Relaxed crystal structures

MgGe(PO4)2 (C2/m), relaxed in r2SCAN:
{"group": "C2/m", "cell": {"a": 7.677, "b": 5.141, "c": 6.363, "beta": 91.11}, "sites": [["Mg", "2a", 0, 0, 0], ["Ge", "2c", 0, 0, 0.5], ["P", "4i", 0.3489, 0, 0.2656], ["O", "4i", 0.2349, 0, 0.4608], ["O", "4i", 0.2527, 0, 0.0609], ["O", "8j", 0.0312, 0.2522, 0.7204]]}

CaGe(PO4)2 (C2/c), relaxed in PBE0:
{"group": "C2/c", "cell": {"a": 15.868, "b": 5.074, "c": 7.821, "beta": 117.24}, "sites": [["Ca", "4e", 0, 0.6672, 0.25], ["Ge", "4c", 0.25, 0.25, 0], ["P", "8f", 0.143, 0.2365, 0.2543], ["O", "8f", 0.0459, 0.2784, 0.0916], ["O", "8f", 0.1444, 0.0296, 0.8554], ["O", "8f", 0.1621, 0.4657, 0.4003], ["O", "8f", 0.2246, 0.229, 0.2033]]}
